Relaxed surfaces of Tc8Rh (I4/mmm)

Miller indices refer to the conventional cell with roughly a = 8.2 Å, c = 3.8 Å. A slab's termination, or an adsorbate's site, needn't be the most stable one. Unless it was free, the lattice is the bulk crystal's, which may come from another functional.

A (301) slab (5 Rh and 40 Tc atoms), relaxed in r2SCAN:
45
Lattice="8.1542 0 0 4.0771 7.0581 0 0 0 23.3283" pbc="T T F"
Rh 4.077 0.786 7.238
Tc 1.363 0.791 7.328
Tc 6.791 0.791 7.328
Tc 2.691 3.135 7.329
Tc 5.463 3.135 7.329
Tc 8.154 3.132 7.316
Tc 6.792 5.5 7.304
Tc 9.516 5.5 7.304
Tc 4.077 5.488 7.354
Tc 8.154 6.269 9.337
Tc 2.716 1.565 9.362
Tc 5.439 1.565 9.362
Tc 8.154 1.591 9.408
Rh 4.077 3.927 9.408
Tc 6.799 3.928 9.388
Tc 9.509 3.928 9.388
Tc 5.45 6.27 9.396
Tc 10.858 6.27 9.396
Rh 0 0 11.664
Tc 2.704 0 11.664
Tc 5.45 0 11.664
Tc 4.077 2.323 11.664
Tc 1.374 2.355 11.651
Tc 6.78 2.355 11.651
Tc 5.452 4.703 11.677
Tc 8.154 4.735 11.664
Tc 10.857 4.703 11.677
Tc 1.373 0.789 13.932
Tc 6.781 0.789 13.932
Tc 2.722 3.13 13.94
Tc 5.432 3.13 13.94
Rh 8.154 3.132 13.92
Tc 4.077 5.467 13.92
Tc 4.077 0.789 13.991
Tc 6.793 5.493 13.967
Tc 9.516 5.493 13.967
Tc 2.715 1.558 16.025
Tc 5.439 1.558 16.025
Tc 8.154 1.57 15.974
Tc 4.077 3.926 16.012
Tc 6.768 3.923 15.999
Tc 9.54 3.923 15.999
Tc 5.44 6.267 16.001
Tc 10.868 6.267 16.001
Rh 8.154 6.272 16.09

A (211) slab (4 Rh and 32 Tc atoms), relaxed in r2SCAN:
36
Lattice="6.0773 0 0 -1.8207 7.9452 0 0 0 24.1476" pbc="T T F"
Tc 2.384 1.945 7.393
Tc 1.79 4.554 7.402
Tc 1.154 7.28 7.383
Rh -0.589 5.425 8.148
Tc 0.722 0.171 8.155
Tc 0.022 2.817 8.234
Tc 4.22 0.941 8.96
Tc 3.61 3.634 8.98
Tc 3.031 6.251 9.006
Tc 1.838 1.804 9.821
Tc 1.221 4.457 9.79
Tc 0.6 7.104 9.791
Rh 0.004 0.005 10.748
Tc -0.596 2.654 10.787
Tc -1.196 5.312 10.755
Tc 3.686 0.83 11.577
Tc 3.085 3.498 11.617
Tc 2.501 6.159 11.568
Tc -0.042 6.954 12.53
Tc 1.177 1.678 12.57
Tc 0.542 4.294 12.579
Rh 4.86 2.502 13.4
Tc 4.239 5.14 13.392
Tc 3.639 7.798 13.361
Tc 3.026 0.703 14.327
Tc 2.443 3.349 14.357
Tc 1.822 5.995 14.357
Tc 0.012 4.202 15.141
Tc 0.643 1.566 15.188
Tc -0.567 6.818 15.168
Tc 3.02 7.635 15.913
Tc 4.142 2.336 15.993
Rh 3.632 5.028 15.999
Tc 1.253 5.899 16.746
Tc 2.479 0.562 16.755
Tc 1.888 3.172 16.764

A (100) slab (6 Rh and 48 Tc atoms), relaxed in r2SCAN:
54
Lattice="7.682 0 0 0 8.1542 0 0 0 26.6713" pbc="T T F"
Rh 0.007 0 7.322
Tc 0.013 2.734 7.401
Tc 0.013 5.42 7.401
Tc 1.83 1.36 8.68
Tc 5.834 1.358 8.673
Tc 1.797 4.077 8.662
Tc 5.884 4.077 8.672
Tc 1.83 6.794 8.68
Tc 5.834 6.796 8.673
Tc 3.846 0 9.874
Tc 7.66 0 9.867
Tc 3.845 2.71 9.919
Tc 7.673 2.723 9.911
Tc 3.845 5.445 9.919
Tc 7.673 5.431 9.911
Tc 5.707 1.351 11.248
Tc 5.707 6.803 11.248
Tc 1.981 1.351 11.285
Rh 1.931 4.077 11.3
Rh 5.742 4.077 11.292
Tc 1.981 6.803 11.285
Tc 3.832 0 12.582
Tc 3.824 2.712 12.58
Tc 3.824 5.443 12.58
Tc 0 0 12.709
Tc 0.012 2.704 12.711
Tc 0.012 5.45 12.711
Tc 1.908 1.373 13.96
Tc 1.92 4.077 13.962
Tc 1.908 6.781 13.96
Tc 5.778 1.365 14.091
Tc 5.77 4.077 14.089
Tc 5.778 6.789 14.091
Rh 3.86 0 15.379
Rh 7.671 0 15.372
Tc 3.895 2.726 15.423
Tc 7.621 2.726 15.387
Tc 3.895 5.428 15.423
Tc 7.621 5.428 15.387
Tc 1.929 1.354 16.76
Tc 5.757 1.368 16.753
Tc 1.943 4.077 16.804
Tc 5.756 4.077 16.798
Tc 1.929 6.8 16.76
Tc 5.757 6.787 16.753
Tc 0.124 0 18.01
Tc 3.718 0 18
Tc 0.09 2.717 17.992
Tc 3.768 2.719 17.999
Tc 0.09 5.437 17.992
Tc 3.768 5.435 17.999
Tc 1.907 1.343 19.27
Rh 1.913 4.077 19.349
Tc 1.907 6.811 19.27

A (411) slab (12 Rh and 96 Tc atoms), relaxed in r2SCAN:
108
Lattice="8.1511 0 0 2.7275 17.8196 0 0 0 24.9949" pbc="T T F"
Rh 6.803 4.761 7.289
Tc 4.039 4.655 7.366
Tc 1.389 4.864 7.421
Tc 2.729 2.533 7.913
Tc 5.426 2.532 7.896
Tc 8.156 2.567 7.901
Tc 4.085 11.448 8.012
Tc 6.8 11.503 8.043
Tc 9.498 11.477 8.007
Tc 4.066 0.227 8.468
Tc 6.796 0.228 8.493
Tc 1.373 0.253 8.479
Tc 2.734 9.201 8.493
Tc 5.436 9.179 8.528
Tc 8.138 9.19 8.535
Rh 4.08 6.854 8.931
Tc 1.343 6.824 8.972
Tc 6.818 6.843 9.046
Rh 5.446 15.742 9.021
Tc 2.737 15.734 9.114
Tc 8.147 15.758 9.078
Tc 5.424 4.534 9.493
Tc 8.141 4.522 9.522
Tc 4.07 13.458 9.544
Tc 9.537 13.477 9.534
Tc 2.726 4.495 9.573
Tc 6.778 13.464 9.577
Tc 1.358 2.249 10.091
Tc 4.085 2.251 10.092
Tc 6.801 2.25 10.074
Tc 2.718 11.108 10.174
Tc 5.407 11.107 10.203
Tc 8.19 11.154 10.182
Tc 5.448 17.812 10.643
Rh 8.142 0.008 10.69
Tc 4.06 8.887 10.69
Tc 6.813 8.945 10.714
Rh 9.511 8.932 10.729
Tc 8.172 17.814 10.665
Tc 2.706 6.652 11.261
Tc 5.437 6.659 11.256
Tc 8.164 6.673 11.281
Tc 4.089 15.6 11.303
Tc 6.818 15.577 11.26
Tc 9.516 15.599 11.275
Tc 4.096 4.396 11.942
Tc 6.779 4.381 11.937
Tc 2.734 13.294 11.86
Tc 5.442 13.305 11.878
Tc 8.152 13.305 11.879
Tc 1.354 4.427 11.961
Tc 2.708 2.063 12.497
Rh 5.44 2.081 12.473
Tc 8.156 2.093 12.492
Tc 4.08 10.959 12.503
Rh 6.796 10.972 12.522
Tc 9.528 10.989 12.498
Tc 2.731 8.625 13.033
Tc 5.457 8.672 13.058
Tc 8.14 8.656 13.053
Tc 4.079 17.578 13.135
Tc 6.811 17.567 13.115
Tc 9.521 17.567 13.117
Tc 1.379 6.401 13.734
Tc 4.072 6.379 13.714
Tc 6.799 6.393 13.739
Tc 2.723 15.273 13.692
Tc 5.447 15.273 13.72
Tc 8.146 15.295 13.735
Rh 2.725 4.121 14.266
Tc 5.423 4.108 14.281
Tc 8.176 4.165 14.304
Rh 4.094 13.044 14.305
Tc 6.792 13.058 14.33
Tc 9.516 13.06 14.352
Tc 1.367 1.944 14.821
Tc 4.046 1.898 14.813
Tc 6.829 1.946 14.792
Tc 2.727 10.804 14.904
Tc 5.435 10.802 14.921
Tc 8.152 10.801 14.903
Tc 1.359 8.557 15.422
Tc 8.185 17.408 15.418
Tc 4.095 8.531 15.473
Tc 6.812 8.519 15.502
Tc 2.742 17.414 15.451
Tc 5.427 17.395 15.461
Tc 5.418 6.21 15.949
Tc 4.075 15.138 15.881
Tc 6.816 15.114 15.916
Tc 2.742 6.228 16.023
Rh 9.518 15.13 15.974
Rh 8.156 6.198 16.064
Tc 1.351 3.852 16.502
Tc 4.098 3.863 16.46
Tc 6.8 3.874 16.466
Tc 2.712 12.799 16.516
Tc 5.44 12.824 16.501
Tc 8.17 12.826 16.527
Tc 5.436 1.55 16.952
Tc 2.738 1.576 16.988
Tc 8.151 1.604 16.982
Tc 4.08 10.486 17.093
Tc 6.81 10.521 17.099
Tc 9.507 10.52 17.082
Tc 2.696 8.188 17.574
Tc 8.197 8.398 17.629
Rh 5.433 8.292 17.706
